Relaxed structures from a DFT study of Tl on Ge's site at the coherent twin boundary on (111) in Ge (Fd-3m)

They can include metastable forms, forms that only their symmetry keeps from distorting, and reference structures, such as a clean host or a free molecule. Many lattices were held, and may come from another functional. Learned potentials proposed many of the starting structures, and made any amorphous part.

A periodic cell with the fault and a point defect at one site (239 Ge and 1 Tl atoms, charge -1), relaxed in r2SCAN:
240
Lattice="12.0491 -6.9566 0 0 13.9131 0 0 0 32.8123" pbc="T T T"
Ge 0.001 0 -0.001
Ge 4.017 0.001 0.001
Ge 2.009 3.478 0.001
Ge 10.025 -3.469 2.416
Ge 6.04 3.487 2.416
Ge 2.008 10.416 2.416
Ge 0.005 0.003 2.46
Ge 4.011 0.003 2.461
Ge 8.029 0.003 2.451
Ge 12.048 -0.005 2.45
Ge 2.008 3.472 2.461
Ge 10.045 3.479 2.451
Ge 4.018 6.952 2.451
Ge 8.036 6.96 2.451
Ge 6.019 10.436 2.45
Ge 8.03 -4.632 3.264
Ge 12.016 -4.619 3.251
Ge 6.022 -1.157 3.272
Ge 10.035 -1.16 3.265
Ge 4.05 2.338 3.251
Ge 8.036 2.325 3.265
Ge 2.009 5.793 3.272
Ge 6.031 5.797 3.265
Ge 10.045 5.799 3.272
Ge 0.004 9.27 3.264
Ge 4.013 9.27 3.265
Ge 2.008 12.716 3.251
Ge 11.947 -4.581 5.683
Ge 6.009 -1.151 5.732
Ge 10.016 -1.138 5.725
Ge 8.063 2.327 5.725
Ge 12.039 2.286 5.724
Ge 4.115 2.376 5.684
Ge 2.007 5.779 5.732
Ge 6.047 5.819 5.725
Ge 10.054 5.805 5.732
Ge 4.022 9.244 5.725
Ge 7.999 9.284 5.724
Ge 2.006 12.637 5.683
Ge 10.004 -5.773 6.529
Ge 8.021 -2.313 6.537
Ge 12.011 -2.301 6.528
Ge 6.06 1.184 6.529
Ge 10.041 1.159 6.542
Ge 8.044 4.644 6.537
Ge 4.055 4.656 6.529
Ge 2.007 8.103 6.537
Ge 6.024 8.116 6.542
Ge 0.002 11.55 6.529
Ge 4.013 11.552 6.529
Tl 2.007 1.159 6.56
Ge 10.049 -5.79 9.015
Ge 8.031 -2.318 9.019
Ge 12.047 -2.331 9.015
Ge 6.015 1.167 9.015
Ge 10.04 1.159 9.023
Ge 4.018 4.625 9.015
Ge 8.034 4.639 9.019
Ge 2.008 8.114 9.019
Ge 6.024 8.116 9.023
Ge 0.011 11.598 9.015
Ge 4.005 11.598 9.015
Ge 2.007 1.159 9.161
Ge 8.036 -4.639 9.841
Ge 6.018 -1.157 9.833
Ge 10.043 -1.164 9.841
Ge 8.026 2.317 9.841
Ge 2.007 5.791 9.832
Ge 6.02 5.792 9.841
Ge 10.045 5.799 9.833
Ge 0.001 9.279 9.841
Ge 4.013 9.279 9.841
Ge 12.044 -4.636 9.89
Ge 4.018 2.32 9.891
Ge 2.007 12.748 9.89
Ge 8.032 -4.634 12.3
Ge 12.027 -4.625 12.332
Ge 6.021 -1.157 12.292
Ge 10.037 -1.16 12.3
Ge 4.039 2.332 12.332
Ge 8.034 2.323 12.3
Ge 2.009 5.793 12.292
Ge 6.028 5.796 12.3
Ge 10.045 5.8 12.292
Ge 0.003 9.273 12.3
Ge 4.014 9.273 12.3
Ge 2.008 12.728 12.332
Ge 6.021 -3.477 13.114
Ge 10.026 -3.47 13.144
Ge 0.001 0 13.123
Ge 4.015 0 13.123
Ge 8.029 0.002 13.114
Ge 2.008 3.477 13.123
Ge 6.039 3.486 13.144
Ge 10.043 3.48 13.114
Ge -0.001 6.953 13.114
Ge 4.016 6.953 13.114
Ge 8.035 6.958 13.115
Ge 2.008 10.418 13.144
Ge 6.023 -3.477 15.574
Ge 10.031 -3.472 15.595
Ge 4.019 -0.001 15.58
Ge 8.032 0.001 15.575
Ge 2.009 3.481 15.58
Ge 6.036 3.484 15.595
Ge 10.043 3.48 15.575
Ge 0.001 6.955 15.574
Ge 4.017 6.955 15.575
Ge 8.035 6.958 15.575
Ge 12.047 6.955 15.579
Ge 2.009 10.423 15.595
Ge 10.04 -5.796 16.4
Ge 8.024 -2.314 16.406
Ge 12.047 -2.318 16.4
Ge 2.008 1.159 16.395
Ge 6.025 1.16 16.4
Ge 10.041 1.159 16.393
Ge 4.017 4.638 16.4
Ge 8.041 4.642 16.406
Ge 2.008 8.106 16.406
Ge 6.024 8.116 16.393
Ge 0 11.592 16.4
Ge 4.016 11.592 16.4
Ge 10.041 -5.797 18.857
Ge 4.018 -2.32 18.857
Ge 8.029 -2.316 18.861
Ge 2.009 1.16 18.853
Ge 6.026 1.159 18.857
Ge 10.042 1.16 18.852
Ge 0 4.639 18.857
Ge 4.017 4.639 18.857
Ge 8.038 4.641 18.861
Ge 2.009 8.11 18.861
Ge 6.025 8.116 18.852
Ge 0 11.594 18.856
Ge 8.032 -4.637 19.674
Ge 2.008 -1.16 19.672
Ge 6.022 -1.158 19.68
Ge 10.04 -1.159 19.674
Ge 0 2.319 19.672
Ge 4.017 2.319 19.672
Ge 8.034 2.319 19.674
Ge 2.008 5.794 19.68
Ge 6.026 5.797 19.674
Ge 10.044 5.798 19.68
Ge 0 9.274 19.674
Ge 4.016 9.274 19.674
Ge 8.034 -4.637 22.128
Ge 2.01 -1.159 22.126
Ge 6.025 -1.158 22.132
Ge 10.042 -1.158 22.128
Ge 0.002 2.32 22.126
Ge 4.018 2.319 22.127
Ge 8.035 2.319 22.128
Ge 2.01 5.796 22.132
Ge 6.027 5.798 22.128
Ge 10.044 5.798 22.132
Ge 0.002 9.276 22.128
Ge 4.018 9.275 22.128
Ge 6.025 -3.479 22.951
Ge 10.042 -3.478 22.951
Ge 0.003 0.001 22.95
Ge 4.015 0.001 22.951
Ge 8.034 0.001 22.952
Ge 2.009 3.476 22.951
Ge 6.025 3.478 22.95
Ge 10.042 3.478 22.952
Ge 0 6.957 22.951
Ge 4.018 6.957 22.952
Ge 8.033 6.957 22.952
Ge 2.009 10.435 22.951
Ge 6.026 -3.478 25.428
Ge 10.042 -3.478 25.429
Ge 0.003 0.001 25.427
Ge 4.015 0.001 25.427
Ge 8.034 0.001 25.429
Ge 2.009 3.476 25.427
Ge 6.025 3.478 25.429
Ge 10.042 3.478 25.429
Ge 0.001 6.957 25.428
Ge 4.018 6.957 25.429
Ge 8.034 6.957 25.429
Ge 2.009 10.435 25.429
Ge 6.024 -1.157 26.246
Ge 2.01 5.795 26.246
Ge 10.045 5.799 26.246
Ge 8.035 -4.637 26.252
Ge 2.01 -1.158 26.253
Ge 10.043 -1.159 26.252
Ge 0.002 2.319 26.253
Ge 4.018 2.319 26.253
Ge 8.035 2.319 26.252
Ge 6.026 5.798 26.252
Ge 0.002 9.276 26.252
Ge 4.019 9.276 26.252
Ge 8.033 -4.637 28.707
Ge 2.008 -1.159 28.708
Ge 6.021 -1.157 28.698
Ge 10.041 -1.16 28.707
Ge 0.001 2.318 28.708
Ge 4.016 2.318 28.708
Ge 8.033 2.319 28.707
Ge 2.009 5.792 28.698
Ge 6.025 5.797 28.707
Ge 10.045 5.799 28.698
Ge 0.001 9.275 28.707
Ge 4.017 9.275 28.707
Ge 10.043 -5.798 29.524
Ge 4.017 -2.317 29.525
Ge 8.027 -2.315 29.516
Ge 2.009 1.16 29.53
Ge 6.025 1.159 29.525
Ge 10.042 1.16 29.527
Ge 0.002 4.638 29.525
Ge 4.016 4.638 29.525
Ge 8.041 4.642 29.516
Ge 2.009 8.108 29.516
Ge 6.026 8.116 29.527
Ge 0.001 11.595 29.525
Ge 10.043 -5.796 31.982
Ge 4.014 -2.318 31.982
Ge 8.021 -2.312 31.97
Ge 2.008 1.159 31.989
Ge 6.022 1.161 31.983
Ge 10.041 1.159 31.986
Ge 0 4.635 31.982
Ge 4.016 4.635 31.983
Ge 8.045 4.644 31.969
Ge 2.008 8.102 31.97
Ge 6.025 8.116 31.986
Ge 0.002 11.595 31.982
Ge 6.021 -3.476 32.803
Ge 10.026 -3.469 32.779
Ge 8.03 0.003 32.803
Ge 6.041 3.488 32.78
Ge 10.045 3.48 32.803
Ge 0 6.952 32.803
Ge 4.018 6.953 32.803
Ge 8.037 6.959 32.803
Ge 2.009 10.417 32.78

A periodic cell with the fault and a point defect at one site (239 Ge and 1 Tl atoms, charge -1), relaxed in r2SCAN:
240
Lattice="12.0491 -6.9566 0 0 13.9131 0 0 0 32.8123" pbc="T T T"
Ge 4.016 -0.006 2.408
Ge 2.003 3.481 2.408
Ge 6.029 3.481 2.408
Ge 6.023 -3.47 2.452
Ge 10.048 -3.481 2.453
Ge -0.001 0 2.456
Ge 8.034 0 2.456
Ge 10.034 3.476 2.452
Ge 0.006 6.952 2.452
Ge 4.016 6.958 2.456
Ge 8.027 6.952 2.452
Ge 2.009 10.442 2.453
Ge 4.017 2.319 3.133
Ge 8.033 -4.637 3.262
Ge 2.013 -1.151 3.275
Ge 6.021 -1.151 3.275
Ge 10.045 -1.161 3.273
Ge 0.009 2.319 3.275
Ge 8.025 2.319 3.275
Ge 2.013 5.79 3.275
Ge 6.021 5.79 3.275
Ge 10.038 5.796 3.273
Ge 0 9.276 3.262
Ge 4.017 9.28 3.273
Ge 12.013 -4.66 5.739
Ge 8.032 -4.638 5.719
Ge 6.058 -1.179 5.739
Ge 10.052 -1.166 5.733
Tl 4.015 2.318 5.718
Ge 8.068 2.297 5.739
Ge 2.008 5.836 5.739
Ge 6.023 5.838 5.739
Ge 10.027 5.789 5.733
Ge 0 9.275 5.719
Ge 4.016 9.288 5.733
Ge 1.971 12.733 5.739
Ge 4.016 -2.302 6.543
Ge 8.054 -2.342 6.539
Ge 10.074 1.154 6.54
Ge 0.014 4.629 6.543
Ge 8.017 4.629 6.543
Ge 12.027 4.613 6.539
Ge 1.998 8.146 6.539
Ge 6.036 8.147 6.54
Ge 10.008 8.11 6.539
Ge 1.904 1.1 6.588
Ge 6.128 1.1 6.587
Ge 4.017 4.757 6.587
Ge 4.017 -2.313 9.026
Ge 8.036 -2.322 9.022
Ge 1.977 1.142 9.042
Ge 6.056 1.142 9.042
Ge 10.045 1.159 9.022
Ge 0.005 4.635 9.026
Ge 8.028 4.635 9.026
Ge 12.047 4.634 9.021
Ge 4.017 4.674 9.042
Ge 2.007 8.12 9.022
Ge 6.027 8.12 9.022
Ge 10.037 8.116 9.021
Ge 8.032 -4.638 9.848
Ge 10.043 -1.161 9.843
Ge 4.016 2.319 9.805
Ge 10.038 5.795 9.843
Ge -0.001 9.275 9.848
Ge 4.016 9.278 9.843
Ge 12.039 -4.638 9.862
Ge 6.029 -1.168 9.863
Ge 8.041 2.319 9.862
Ge 2.003 5.805 9.863
Ge 6.029 5.805 9.862
Ge 2.003 12.745 9.862
Ge 8.033 -4.637 12.304
Ge 12.041 -4.633 12.312
Ge 6.025 -1.169 12.312
Ge 10.04 -1.158 12.301
Ge 4.017 2.319 12.269
Ge 8.041 2.324 12.312
Ge 2 5.802 12.312
Ge 6.033 5.802 12.312
Ge 10.042 5.798 12.301
Ge 0.001 9.276 12.304
Ge 4.017 9.274 12.301
Ge 2.009 12.745 12.312
Ge 10.036 -3.475 13.128
Ge 0 0 13.12
Ge 4.016 0.004 13.113
Ge 8.032 0 13.121
Ge 12.043 0.003 13.128
Ge 2.012 3.476 13.113
Ge 6.02 3.476 13.113
Ge 10.046 3.482 13.128
Ge 4.016 6.956 13.121
Ge 8.038 6.959 13.128
Ge 2.009 10.429 13.128
Ge 6.024 10.428 13.128
Ge 10.038 -3.476 15.583
Ge 0 0 15.578
Ge 4.017 0.002 15.572
Ge 8.033 0 15.579
Ge 12.046 0.002 15.583
Ge 2.01 3.478 15.572
Ge 6.023 3.478 15.572
Ge 10.044 3.481 15.583
Ge 4.017 6.957 15.579
Ge 8.036 6.958 15.583
Ge 2.009 10.431 15.584
Ge 6.025 10.431 15.583
Ge 10.042 -5.796 16.401
Ge 4.016 -2.318 16.395
Ge 8.03 -2.318 16.401
Ge 2.008 1.16 16.395
Ge 6.023 1.16 16.395
Ge 10.038 1.161 16.401
Ge 0.001 4.637 16.395
Ge 4.016 4.637 16.395
Ge 8.031 4.637 16.395
Ge 2.008 8.113 16.402
Ge 6.024 8.113 16.402
Ge 0.002 11.595 16.401
Ge 10.043 -5.796 18.857
Ge 4.017 -2.318 18.852
Ge 8.032 -2.318 18.857
Ge 2.009 1.16 18.853
Ge 6.024 1.16 18.853
Ge 10.04 1.16 18.857
Ge 0.001 4.637 18.852
Ge 4.017 4.637 18.853
Ge 8.032 4.638 18.852
Ge 2.009 8.115 18.857
Ge 6.025 8.115 18.857
Ge 0.001 11.595 18.857
Ge 8.032 -4.638 19.674
Ge 2.009 -1.159 19.673
Ge 6.023 -1.159 19.673
Ge 10.041 -1.16 19.673
Ge 0.001 2.32 19.673
Ge 4.016 2.319 19.672
Ge 8.031 2.32 19.673
Ge 2.008 5.795 19.673
Ge 6.024 5.795 19.673
Ge 10.04 5.796 19.673
Ge 0 9.275 19.674
Ge 4.016 9.276 19.673
Ge 8.034 -4.637 22.127
Ge 2.011 -1.159 22.127
Ge 6.024 -1.158 22.127
Ge 10.042 -1.159 22.127
Ge 0.002 2.321 22.127
Ge 4.017 2.319 22.127
Ge 8.033 2.321 22.127
Ge 2.009 5.796 22.127
Ge 6.026 5.797 22.127
Ge 10.042 5.797 22.127
Ge 0.001 9.276 22.127
Ge 4.017 9.276 22.127
Ge 6.025 -3.478 22.949
Ge 10.041 -3.478 22.95
Ge 0.001 0.001 22.945
Ge 8.032 0.001 22.946
Ge 0 6.957 22.95
Ge 4.017 6.956 22.946
Ge 2.008 10.435 22.95
Ge 4.017 0.001 22.952
Ge 2.009 3.478 22.952
Ge 6.024 3.478 22.952
Ge 10.041 3.478 22.95
Ge 8.033 6.957 22.95
Ge 6.025 -3.479 25.427
Ge 10.041 -3.478 25.428
Ge 0.003 0.002 25.421
Ge 4.017 0 25.43
Ge 8.031 0.002 25.421
Ge 2.009 3.478 25.43
Ge 6.025 3.478 25.429
Ge 10.042 3.479 25.428
Ge 0 6.957 25.427
Ge 4.017 6.954 25.422
Ge 8.034 6.957 25.428
Ge 2.009 10.434 25.428
Ge 2.009 -1.159 26.249
Ge 6.027 -1.159 26.249
Ge 10.037 -1.156 26.244
Ge 0.001 2.319 26.249
Ge 8.035 2.319 26.249
Ge 2.01 5.799 26.249
Ge 6.026 5.799 26.249
Ge 10.047 5.8 26.244
Ge 4.018 9.271 26.244
Ge 8.034 -4.637 26.252
Ge 4.018 2.32 26.254
Ge 0.001 9.276 26.252
Ge 8.033 -4.638 28.708
Ge 2.008 -1.16 28.704
Ge 6.025 -1.16 28.704
Ge 10.033 -1.155 28.697
Ge -0.001 2.319 28.704
Ge 4.016 2.319 28.71
Ge 8.033 2.319 28.704
Ge 2.007 5.798 28.704
Ge 6.025 5.798 28.704
Ge 10.049 5.802 28.697
Ge 0 9.275 28.708
Ge 4.016 9.266 28.697
Ge 10.042 -5.796 29.526
Ge 8.032 -2.318 29.527
Ge 12.04 -2.313 29.507
Ge 2.007 1.159 29.525
Ge 6.027 1.159 29.525
Ge 10.04 1.161 29.527
Ge 4.017 4.64 29.525
Ge 8.043 4.644 29.507
Ge 2.009 8.115 29.527
Ge 6.025 8.115 29.527
Ge 0.002 11.595 29.526
Ge 4.017 11.583 29.506
Ge 10.042 -5.795 31.986
Ge 8.031 -2.318 31.986
Ge 12.035 -2.311 31.957
Ge 2.009 1.16 31.983
Ge 6.024 1.16 31.983
Ge 10.039 1.161 31.986
Ge 4.016 4.637 31.983
Ge 8.046 4.646 31.957
Ge 2.007 8.114 31.986
Ge 6.025 8.114 31.986
Ge 0.002 11.595 31.986
Ge 4.016 11.578 31.957
Ge 10.042 -3.475 32.803
Ge 0.002 0.001 32.807
Ge 4.017 -0.026 32.775
Ge 8.032 0.001 32.808
Ge 12.047 -0.001 32.803
Ge 1.986 3.492 32.775
Ge 6.048 3.492 32.775
Ge 10.041 3.482 32.803
Ge 4.017 6.956 32.808
Ge 8.036 6.955 32.803
Ge 2.011 10.434 32.803
Ge 6.022 10.434 32.803

A periodic cell with the fault and a point defect at one site (239 Ge and 1 Tl atoms, charge -1), relaxed in r2SCAN:
240
Lattice="12.0491 -6.9566 0 0 13.9131 0 0 0 32.8123" pbc="T T T"
Ge 4.018 -0.121 2.404
Ge 1.905 3.537 2.404
Ge 6.129 3.538 2.404
Ge 10.012 -3.471 2.452
Ge 0.014 0.007 2.456
Ge 8.021 0.007 2.455
Ge 12.028 0.02 2.452
Ge 10.071 3.487 2.452
Ge 4.017 6.942 2.455
Ge 8.056 6.977 2.452
Ge 2.001 10.404 2.452
Ge 6.032 10.405 2.452
Ge 8.034 -4.638 3.263
Ge 12.015 -4.617 3.252
Ge 6.026 -1.2 3.251
Ge 10.031 -1.154 3.262
Tl 4.018 2.318 3.252
Ge 8.069 2.339 3.251
Ge 1.975 5.817 3.251
Ge 6.061 5.817 3.251
Ge 10.053 5.804 3.262
Ge 0.001 9.275 3.263
Ge 4.017 9.263 3.262
Ge 2.01 12.713 3.252
Ge 8.033 -4.638 5.721
Ge 2.013 -1.151 5.716
Ge 6.02 -1.151 5.715
Ge 10.039 -1.158 5.722
Ge 0.01 2.318 5.716
Ge 8.024 2.318 5.715
Ge 2.014 5.789 5.716
Ge 6.019 5.789 5.715
Ge 10.043 5.798 5.721
Ge 0.001 9.275 5.721
Ge 4.017 9.272 5.721
Ge 4.017 2.318 5.838
Ge 10.048 -5.792 6.539
Ge 4.018 -2.318 6.54
Ge 8.027 -2.316 6.539
Ge 10.037 1.164 6.539
Ge 0.002 4.637 6.54
Ge 8.032 4.637 6.54
Ge 2.008 8.109 6.539
Ge 6.027 8.109 6.539
Ge 0.008 11.597 6.539
Ge 2.007 1.158 6.585
Ge 6.028 1.158 6.584
Ge 4.017 4.64 6.584
Ge 10.042 -5.796 9.021
Ge 4.018 -2.317 9.022
Ge 8.034 -2.319 9.021
Ge 10.042 1.161 9.021
Ge 0.003 4.638 9.022
Ge 8.033 4.638 9.022
Ge 2.009 8.116 9.021
Ge 6.027 8.116 9.021
Ge 0.002 11.594 9.021
Ge 1.991 1.149 9.052
Ge 6.044 1.15 9.051
Ge 4.018 4.659 9.051
Ge 8.033 -4.638 9.843
Ge 10.042 -1.16 9.843
Ge 4.017 2.319 9.84
Ge 10.041 5.797 9.843
Ge 0 9.275 9.843
Ge 4.017 9.276 9.843
Ge 12.042 -4.635 9.86
Ge 6.026 -1.168 9.86
Ge 8.041 2.322 9.86
Ge 2.002 5.802 9.86
Ge 6.032 5.802 9.86
Ge 2.007 12.745 9.86
Ge 8.034 -4.637 12.3
Ge 12.045 -4.633 12.311
Ge 6.025 -1.165 12.311
Ge 10.041 -1.158 12.3
Ge 4.017 2.319 12.295
Ge 8.039 2.323 12.311
Ge 2.003 5.8 12.311
Ge 6.032 5.801 12.311
Ge 10.043 5.798 12.3
Ge 0.001 9.276 12.3
Ge 4.017 9.275 12.3
Ge 2.01 12.748 12.311
Ge 10.037 -3.475 13.126
Ge 0.001 0 13.121
Ge 4.017 0.001 13.121
Ge 8.033 0 13.122
Ge 12.045 0.003 13.125
Ge 2.01 3.478 13.121
Ge 6.024 3.478 13.121
Ge 10.046 3.481 13.125
Ge 4.017 6.956 13.121
Ge 8.038 6.959 13.126
Ge 2.009 10.43 13.125
Ge 6.025 10.43 13.126
Ge 10.039 -3.476 15.582
Ge 0.001 0 15.578
Ge 4.017 0.001 15.578
Ge 8.034 0 15.579
Ge 12.047 0.002 15.582
Ge 2.009 3.479 15.578
Ge 6.025 3.479 15.578
Ge 10.045 3.48 15.582
Ge 4.017 6.957 15.579
Ge 8.036 6.959 15.582
Ge 2.009 10.432 15.582
Ge 6.026 10.432 15.582
Ge 10.043 -5.796 16.401
Ge 4.016 -2.319 16.396
Ge 8.031 -2.318 16.401
Ge 2.008 1.16 16.398
Ge 6.025 1.16 16.398
Ge 10.039 1.161 16.401
Ge 0 4.638 16.396
Ge 4.017 4.638 16.397
Ge 8.034 4.638 16.396
Ge 2.008 8.114 16.401
Ge 6.025 8.114 16.401
Ge 0.002 11.595 16.401
Ge 10.042 -5.796 18.857
Ge 4.017 -2.319 18.853
Ge 8.032 -2.318 18.857
Ge 2.008 1.16 18.855
Ge 6.025 1.16 18.855
Ge 10.04 1.16 18.857
Ge 0 4.638 18.853
Ge 4.017 4.638 18.855
Ge 8.034 4.638 18.853
Ge 2.008 8.115 18.857
Ge 6.025 8.115 18.857
Ge 0.001 11.595 18.857
Ge 8.032 -4.638 19.674
Ge 2.009 -1.16 19.673
Ge 6.022 -1.159 19.673
Ge 10.041 -1.159 19.674
Ge 0 2.32 19.673
Ge 4.016 2.319 19.672
Ge 8.032 2.32 19.673
Ge 2.007 5.796 19.673
Ge 6.025 5.796 19.673
Ge 10.041 5.797 19.674
Ge 0 9.275 19.674
Ge 4.016 9.276 19.674
Ge 8.033 -4.637 22.128
Ge 2.01 -1.159 22.126
Ge 6.023 -1.159 22.127
Ge 10.041 -1.159 22.128
Ge 0 2.321 22.126
Ge 4.016 2.319 22.127
Ge 8.033 2.321 22.127
Ge 2.007 5.796 22.126
Ge 6.026 5.796 22.126
Ge 10.041 5.798 22.128
Ge 0 9.276 22.128
Ge 4.016 9.276 22.128
Ge 0.001 0.001 22.944
Ge 8.03 0.001 22.944
Ge 4.016 6.954 22.944
Ge 6.024 -3.478 22.951
Ge 10.04 -3.479 22.951
Ge 4.016 0.001 22.951
Ge 2.008 3.478 22.951
Ge 6.023 3.478 22.951
Ge 10.04 3.478 22.951
Ge 0 6.957 22.951
Ge 8.032 6.957 22.951
Ge 2.007 10.435 22.951
Ge 10.039 -3.478 25.429
Ge 0.003 0.002 25.419
Ge 4.015 0 25.429
Ge 8.027 0.002 25.42
Ge 12.047 0 25.428
Ge 2.007 3.478 25.429
Ge 6.023 3.478 25.429
Ge 10.04 3.479 25.429
Ge 4.015 6.951 25.419
Ge 8.032 6.956 25.429
Ge 2.007 10.434 25.429
Ge 6.023 10.434 25.428
Ge 2.007 -1.158 26.25
Ge 6.024 -1.158 26.25
Ge 10.033 -1.155 26.242
Ge 0 2.318 26.25
Ge 8.031 2.318 26.25
Ge 2.009 5.797 26.25
Ge 6.023 5.797 26.25
Ge 10.047 5.802 26.242
Ge 4.015 9.268 26.241
Ge 8.032 -4.637 26.252
Ge 4.016 2.319 26.255
Ge -0.001 9.276 26.252
Ge 2.009 -1.159 28.705
Ge 6.022 -1.159 28.705
Ge 10.028 -1.153 28.693
Ge 0 2.319 28.705
Ge 4.015 2.318 28.711
Ge 8.03 2.319 28.705
Ge 12.048 2.318 28.709
Ge 2.007 5.795 28.705
Ge 6.023 5.794 28.705
Ge 10.052 5.804 28.693
Ge 4.015 9.261 28.693
Ge 8.031 9.275 28.709
Ge 10.043 -5.795 29.526
Ge 8.029 -2.318 29.526
Ge 12.033 -2.31 29.5
Ge 2.008 1.159 29.534
Ge 6.024 1.16 29.533
Ge 10.037 1.162 29.526
Ge 4.016 4.637 29.533
Ge 8.047 4.646 29.5
Ge 2.007 8.112 29.526
Ge 6.024 8.112 29.525
Ge 0.003 11.595 29.526
Ge 4.016 11.576 29.5
Ge 12.031 -2.309 31.948
Ge 8.051 4.648 31.948
Ge 4.017 11.572 31.948
Ge 10.044 -5.794 31.986
Ge 8.028 -2.319 31.986
Ge 2.014 1.162 31.995
Ge 6.019 1.161 31.994
Ge 10.038 1.163 31.986
Ge 4.016 4.63 31.994
Ge 2.006 8.111 31.986
Ge 6.026 8.11 31.986
Ge 0.005 11.595 31.986
Ge 10.039 -3.473 32.801
Ge 0.004 0.002 32.806
Ge 4.017 -0.042 32.782
Ge 8.03 0.002 32.806
Ge 12.043 -0.001 32.801
Ge 1.973 3.499 32.782
Ge 6.06 3.498 32.781
Ge 10.044 3.484 32.801
Ge 4.017 6.952 32.806
Ge 8.04 6.956 32.801
Ge 2.012 10.429 32.801
Ge 6.021 10.429 32.801
